Relaxed crystal structures

NaMn2Mo2O10H3 (C2/m), relaxed in r2SCAN+U:
{"group": "C2/m", "cell": {"a": 9.473, "b": 6.529, "c": 7.679, "beta": 115.97}, "sites": [["Na", "2a", 0, 0, 0], ["Mn", "4f", 0.25, 0.25, 0.5], ["Mo", "4i", 0.4149, 0, 0.2057], ["O", "4i", 0.142, 0, 0.5825], ["O", "4i", 0.2573, 0, 0.9774], ["O", "4i", 0.3306, 0, 0.3778], ["O", "8j", 0.0337, 0.2804, 0.2353], ["H", "2c", 0, 0, 0.5], ["H", "4i", 0.1737, 0, 0.7223]]}

MgFe2Mo2O8Cl2 (C2/m), relaxed in r2SCAN+U:
{"group": "C2/m", "cell": {"a": 9.912, "b": 9.901, "c": 5.118, "beta": 91.63}, "sites": [["Mg", "2a", 0, 0, 0], ["Fe", "4i", 0.2515, 0, 0.3153], ["Mo", "4h", 0, 0.2417, 0.5], ["O", "8j", 0.0809, 0.1356, 0.267], ["O", "8j", 0.1199, 0.343, 0.6609], ["Cl", "4i", 0.2302, 0, 0.8097]]}
